Relaxed structures: C2/m BaBiO3(10-1) on F-43m TiPtGe(110)

1 cell of BaBiO3(10-1) on 2 of TiPtGe(110), with [010] along [001]; the film is strained by −3.0% and −3.2% in the plane and +2.6% along its normal. The learned potential PET-MAD placed the film on the substrate, for up to three pairs of terminations. DFT then relaxed up to 6 Å on each side of the interface, with the rest of the substrate held and the rest of the film rigid, and the same atoms of each slab alone.

The interface (16 Ba, 16 Bi, 22 Ge, 48 O, 22 Pt and 22 Ti atoms), relaxed in r2SCAN+rVV10:
146
Lattice="0 5.937 0 -8.3962 0 0 0 0 61.44" pbc="T T F"
Ge -4.197 2.986 6.977
Ge 0.001 2.986 6.977
Pt -6.296 4.435 7.143
Pt -2.098 4.435 7.143
Ti -8.394 5.911 7.07
Ti -4.196 5.911 7.07
Ge -6.296 0.022 9.138
Ge -2.098 0.022 9.138
Pt -4.2 1.472 9.134
Pt -0.002 1.472 9.134
Ti -6.296 2.956 9.099
Ti -2.098 2.956 9.099
Ti -4.197 0.004 11.218
Ti 0.001 0.004 11.218
Ge -4.198 2.973 11.218
Ge 0 2.973 11.218
Pt -6.299 4.459 11.203
Pt -2.101 4.459 11.203
Ge -6.297 0 13.302
Ge -2.099 0 13.302
Pt -4.198 1.484 13.302
Pt 0 1.484 13.302
Ti -6.297 2.969 13.302
Ti -2.099 2.969 13.302
Ti -4.198 0 15.401
Ti 0 0 15.401
Ge -4.198 2.969 15.401
Ge 0 2.969 15.401
Pt -6.297 4.453 15.401
Pt -2.099 4.453 15.401
Ge -6.297 0 17.5
Ge -2.099 0 17.5
Pt -4.198 1.484 17.5
Pt 0 1.484 17.5
Ti -6.297 2.969 17.5
Ti -2.099 2.969 17.5
Ti -4.198 0 19.599
Ti 0 0 19.599
Ge -4.198 2.969 19.599
Ge 0 2.969 19.599
Pt -6.297 4.453 19.599
Pt -2.099 4.453 19.599
Ge -6.297 0 21.698
Ge -2.099 0 21.698
Pt -4.198 1.484 21.698
Pt 0 1.484 21.698
Ti -6.297 2.969 21.698
Ti -2.099 2.969 21.698
Ti -0.002 0.01 23.802
Ge -8.389 2.976 23.788
Ge -4.201 2.981 23.78
Pt -6.299 4.466 23.809
Pt -2.094 4.456 23.78
Ti -4.196 5.933 23.788
Ge -6.316 0.054 25.908
Pt -4.203 1.49 25.861
Pt -0.006 1.506 25.89
Ti -2.112 2.943 25.883
Ti -6.284 3.003 25.947
Ge -2.07 5.919 25.878
Ge -8.295 3.1 27.891
Pt -2.105 4.321 27.873
Ti -4.111 0.082 27.955
Ge -4.179 2.996 27.967
Pt -6.23 4.523 27.959
Ti -0.01 0.239 28.182
O -4.165 1.478 29.169
O -7.878 1.684 29.21
O -1.435 5.895 29.309
Bi -3.871 5 30.907
Ba -1.683 1.915 30.966
Bi -7.872 5.017 31.074
Ba -5.938 2.029 31.219
O -5.859 5.044 31.708
O -3.682 3.201 31.8
O -8.352 3.468 32.319
O -3.162 0.133 32.538
O -8.286 0.496 32.526
O -5.704 1.713 33.734
Bi -3.589 2.07 34.267
Ba -1.517 5.062 34.346
Bi -7.827 2.075 34.352
Ba -5.669 5.082 34.407
O -1.474 1.722 34.914
O -3.93 0.654 35.823
O -3.944 3.545 35.806
O -7.453 0.553 35.965
O -7.445 3.599 35.987
O -1.403 5.109 36.971
Ba -5.692 2.094 37.468
Ba -1.475 2.082 37.499
Bi -7.783 5.058 37.485
Bi -3.585 5.056 37.485
O -5.766 5.027 37.993
O -8.125 0.576 38.984
O -8.111 3.623 39.001
O -3.237 3.522 39.144
O -3.23 0.63 39.165
O -5.583 2.141 40.15
Ba -1.477 5.062 40.646
Bi -7.765 2.087 40.663
Bi -3.568 2.089 40.663
Ba -5.655 5.051 40.677
O -1.55 2.058 41.172
O -3.895 0.654 42.179
O -3.909 3.545 42.163
O -7.418 0.553 42.322
O -7.41 3.599 42.344
O -1.368 5.109 43.328
Ba -5.657 2.094 43.825
Bi -7.748 5.058 43.842
Bi -3.55 5.056 43.842
Ba -1.44 2.082 43.856
O -5.731 5.027 44.35
O -8.089 0.576 45.341
O -8.076 3.623 45.358
O -3.195 0.63 45.522
O -3.202 3.522 45.501
O -5.548 2.141 46.506
Bi -7.73 2.087 47.02
Bi -3.532 2.089 47.02
Ba -5.62 5.051 47.034
Ba -1.442 5.062 47.003
O -1.515 2.058 47.528
O -3.86 0.654 48.536
O -3.874 3.545 48.519
O -7.383 0.553 48.679
O -7.375 3.599 48.7
O -1.309 5.12 49.702
Ba -5.656 2.063 50.218
Ba -1.277 2.074 50.158
Bi -3.494 5.012 50.175
Bi -7.695 5.056 50.219
O -5.664 5.04 50.626
O -3.282 3.087 51.473
O -7.927 0.759 51.621
O -8.002 3.671 51.715
O -3.295 0.177 52.248
O -5.511 1.801 53.006
Bi -3.46 2.019 53.231
Ba -5.609 4.813 53.281
Ba -1.352 4.796 53.544
Bi -7.697 1.709 53.57
O -1.494 1.766 53.79
O -3.615 3.635 54.433
O -7.587 5.813 54.443

The strained slab of C2/m BaBiO3(10-1) alone (16 Ba, 16 Bi and 48 O atoms), relaxed in r2SCAN+rVV10:
80
Lattice="0 5.937 0 -8.3962 0 0 0 0 38.4" pbc="T T F"
O -3.729 1.328 7.018
O -7.706 3.512 7.04
O -1.443 5.372 7.728
Ba -1.576 2.346 7.947
Bi -3.637 5.427 7.876
Ba -5.708 2.331 8.198
Bi -7.861 5.124 8.23
O -5.811 5.363 8.479
O -8.014 1.026 9.193
O -3.409 0.462 9.824
O -3.341 3.492 9.752
O -8.038 4.044 9.988
O -5.669 2.113 10.844
Bi -3.633 2.093 11.24
Ba -5.667 5.089 11.238
Bi -7.831 2.144 11.283
Ba -1.656 5.082 11.293
O -1.621 2.043 11.757
O -3.943 0.655 12.773
O -3.956 3.545 12.756
O -7.465 0.554 12.916
O -7.458 3.6 12.937
O -1.415 5.11 13.921
Ba -5.705 2.095 14.418
Ba -1.487 2.083 14.449
Bi -7.796 5.058 14.435
Bi -3.597 5.056 14.435
O -5.778 5.028 14.944
O -8.137 0.577 15.935
O -8.123 3.623 15.952
O -3.242 0.631 16.116
O -3.25 3.522 16.094
O -5.596 2.141 17.1
Bi -7.777 2.088 17.614
Bi -3.58 2.09 17.614
Ba -5.668 5.051 17.628
Ba -1.489 5.063 17.596
O -1.562 2.059 18.122
O -3.908 0.655 19.13
O -3.921 3.545 19.113
O -7.43 0.554 19.273
O -7.423 3.6 19.294
O -1.38 5.11 20.278
Ba -5.67 2.095 20.775
Ba -1.452 2.083 20.806
Bi -7.76 5.058 20.792
Bi -3.562 5.056 20.792
O -5.743 5.028 21.3
O -8.102 0.577 22.291
O -8.088 3.623 22.308
O -3.207 0.631 22.472
O -3.215 3.522 22.451
O -5.561 2.141 23.457
Bi -7.743 2.088 23.971
Bi -3.545 2.09 23.971
Ba -5.633 5.051 23.985
Ba -1.454 5.063 23.953
O -1.527 2.059 24.479
O -3.873 0.655 25.487
O -3.886 3.545 25.47
O -7.395 0.554 25.63
O -7.388 3.6 25.651
O -1.321 5.12 26.653
Ba -1.29 2.075 27.108
Bi -3.506 5.012 27.126
Ba -5.669 2.064 27.169
Bi -7.708 5.057 27.169
O -5.677 5.041 27.576
O -3.295 3.088 28.424
O -7.939 0.759 28.572
O -8.014 3.672 28.666
O -3.308 0.178 29.199
O -5.524 1.801 29.956
Bi -3.472 2.02 30.182
Ba -5.622 4.814 30.231
Bi -7.709 1.71 30.521
Ba -1.365 4.797 30.495
O -1.506 1.767 30.74
O -3.628 3.636 31.384
O -7.599 5.813 31.393

The interface (16 Ba, 16 Bi, 22 Ge, 48 O, 22 Pt and 22 Ti atoms), relaxed in r2SCAN+rVV10:
146
Lattice="0 5.937 0 -8.3962 0 0 0 0 61.44" pbc="T T F"
Ge -4.197 2.986 6.861
Ge 0.001 2.986 6.861
Pt -6.296 4.435 7.027
Pt -2.098 4.435 7.027
Ti -8.394 5.911 6.954
Ti -4.196 5.911 6.954
Ge -6.296 0.022 9.022
Ge -2.098 0.022 9.022
Pt -4.2 1.472 9.018
Pt -0.002 1.472 9.018
Ti -6.296 2.956 8.983
Ti -2.098 2.956 8.983
Ti -4.197 0.004 11.102
Ti 0.001 0.004 11.102
Ge -4.198 2.973 11.102
Ge 0 2.973 11.102
Pt -6.299 4.459 11.087
Pt -2.101 4.459 11.087
Ge -6.297 0 13.186
Ge -2.099 0 13.186
Pt -4.198 1.484 13.186
Pt 0 1.484 13.186
Ti -6.297 2.969 13.186
Ti -2.099 2.969 13.186
Ti -4.198 0 15.285
Ti 0 0 15.285
Ge -4.198 2.969 15.285
Ge 0 2.969 15.285
Pt -6.297 4.453 15.285
Pt -2.099 4.453 15.285
Ge -6.297 0 17.384
Ge -2.099 0 17.384
Pt -4.198 1.484 17.384
Pt 0 1.484 17.384
Ti -6.297 2.969 17.384
Ti -2.099 2.969 17.384
Ti -4.198 0 19.483
Ti 0 0 19.483
Ge -4.198 2.969 19.483
Ge 0 2.969 19.483
Pt -6.297 4.453 19.483
Pt -2.099 4.453 19.483
Ge -6.297 0 21.582
Ge -2.099 0 21.582
Pt -4.198 1.484 21.582
Pt 0 1.484 21.582
Ti -6.297 2.969 21.582
Ti -2.099 2.969 21.582
Ge -8.391 2.98 23.659
Ge -4.21 2.969 23.671
Pt -6.296 4.461 23.699
Pt -2.107 4.454 23.671
Ti -4.201 5.928 23.679
Ti -0.005 5.927 23.669
Pt -0.006 1.497 25.721
Ge -6.335 0.027 25.806
Ge -2.073 0.007 25.767
Pt -4.212 1.474 25.762
Ti -6.294 3.006 25.841
Ti -2.12 2.961 25.761
Ge -8.394 3.065 27.684
Ge -4.203 3.009 27.784
Pt -2.167 4.409 27.776
Ti -4.187 0.086 27.871
Pt -6.303 4.529 27.907
Ti -0.099 0.129 28.032
O -8.327 1.716 29.008
O -4.077 1.457 29.085
O -1.076 5.378 29.511
O -5.745 5.135 30.323
Bi -6.129 1.237 30.577
Bi -1.573 1.11 31.028
Ba -3.694 3.825 31.118
Ba -8.005 4.027 31.149
O -7.978 0.742 31.701
O -2.294 5.565 32.263
O -5.16 1.855 32.352
O -1.711 2.571 32.756
O -7.62 3.907 33.66
Ba -7.696 1.341 34.314
Ba -3.472 1.27 34.312
Bi -1.416 4.238 34.253
Bi -5.569 4.307 34.263
O -3.477 3.926 34.846
O -5.914 2.873 35.752
O -5.9 5.764 35.769
O -1.019 2.819 35.933
O -1.027 5.865 35.912
O -3.372 1.309 36.918
Bi -5.554 1.363 37.432
Bi -1.357 1.361 37.432
Ba -7.662 4.324 37.414
Ba -3.445 4.336 37.446
O -7.735 1.391 37.94
O -1.685 2.796 38.948
O -1.698 5.842 38.931
O -5.207 2.897 39.09
O -5.2 5.788 39.112
O -7.553 4.277 40.096
Ba -7.625 1.367 40.624
Ba -3.446 1.356 40.593
Bi -5.537 4.329 40.61
Bi -1.339 4.331 40.61
O -3.52 4.36 41.118
O -5.879 2.873 42.109
O -5.865 5.764 42.126
O -0.984 2.819 42.29
O -0.992 5.865 42.269
O -3.337 1.309 43.275
Bi -5.519 1.363 43.788
Bi -1.322 1.361 43.788
Ba -7.627 4.324 43.771
Ba -3.41 4.336 43.802
O -7.7 1.391 44.297
O -1.649 2.796 45.305
O -1.663 5.842 45.288
O -5.172 2.897 45.447
O -5.165 5.788 45.469
O -7.518 4.277 46.453
Ba -3.411 1.356 46.95
Ba -7.59 1.367 46.981
Bi -5.502 4.329 46.967
Bi -1.304 4.331 46.967
O -3.485 4.36 47.475
O -5.844 2.873 48.466
O -5.83 5.764 48.483
O -0.949 2.819 48.647
O -0.957 5.865 48.626
O -3.291 1.41 49.663
Bi -1.273 1.384 50.138
Ba -7.611 4.347 50.082
Bi -5.478 1.432 50.202
Ba -3.316 4.378 50.154
O -7.652 1.357 50.597
O -5.354 3.33 51.43
O -1.548 2.893 51.593
O -1.641 5.858 51.611
O -5.281 0.311 52.434
O -7.644 4.495 52.678
Ba -7.696 1.407 53.275
Bi -5.471 4.365 53.26
Bi -1.235 4.388 53.3
O -3.313 4.271 53.355
Ba -3.031 1.43 53.557
O -1.098 0.081 54.453
O -1.018 2.796 54.479

The strained slab of C2/m BaBiO3(10-1) alone (16 Ba, 16 Bi and 48 O atoms), relaxed in r2SCAN+rVV10:
80
Lattice="0 5.937 0 -8.3962 0 0 0 0 38.4" pbc="T T F"
O -5.911 2.897 6.899
O -5.804 5.613 6.946
Ba -3.887 4.267 7.897
Bi -5.704 1.315 8.075
Bi -1.46 1.357 8.129
O -3.63 1.439 8.15
Ba -7.622 4.301 8.165
O -7.697 1.181 8.697
O -1.632 5.39 8.873
O -5.472 2.789 9.817
O -5.348 5.765 9.803
O -1.569 2.364 9.977
O -7.708 4.335 10.84
Ba -3.642 1.311 11.228
Bi -1.468 4.247 11.226
Ba -7.72 1.339 11.301
Bi -5.681 4.305 11.275
O -3.662 4.238 11.738
O -6.004 2.877 12.756
O -5.99 5.768 12.773
O -1.109 2.823 12.937
O -1.117 5.869 12.916
O -3.462 1.313 13.921
Bi -5.644 1.366 14.435
Bi -1.447 1.364 14.435
Ba -7.752 4.328 14.418
Ba -3.535 4.34 14.449
O -7.825 1.395 14.944
O -1.788 5.846 15.935
O -1.775 2.799 15.951
O -5.297 2.9 16.094
O -5.29 5.791 16.116
O -7.643 4.281 17.1
Ba -7.715 1.371 17.628
Ba -3.536 1.36 17.596
Bi -5.627 4.333 17.614
Bi -1.429 4.335 17.614
O -3.61 4.364 18.122
O -5.969 2.877 19.113
O -5.955 5.768 19.13
O -1.074 2.823 19.294
O -1.082 5.869 19.273
O -3.427 1.313 20.278
Bi -5.609 1.366 20.792
Bi -1.412 1.364 20.792
Ba -7.717 4.328 20.775
Ba -3.5 4.34 20.806
O -7.79 1.395 21.3
O -1.739 2.799 22.308
O -1.753 5.846 22.291
O -5.262 2.9 22.451
O -5.255 5.791 22.472
O -7.608 4.281 23.457
Ba -7.68 1.371 23.984
Ba -3.501 1.36 23.953
Bi -5.592 4.333 23.971
Bi -1.394 4.335 23.971
O -3.575 4.364 24.479
O -5.934 2.877 25.47
O -5.92 5.768 25.487
O -1.046 5.869 25.629
O -1.039 2.823 25.651
O -3.381 1.414 26.666
Bi -1.363 1.388 27.142
Ba -7.701 4.351 27.086
Bi -5.568 1.436 27.206
Ba -3.406 4.382 27.158
O -7.742 1.36 27.6
O -5.444 3.334 28.434
O -1.638 2.897 28.597
O -1.731 5.862 28.615
O -5.371 0.315 29.438
O -7.734 4.498 29.682
Ba -7.785 1.411 30.279
Bi -5.561 4.369 30.264
Bi -1.325 4.392 30.304
O -3.403 4.275 30.359
Ba -3.121 1.434 30.561
O -1.188 0.085 31.456
O -1.108 2.8 31.483
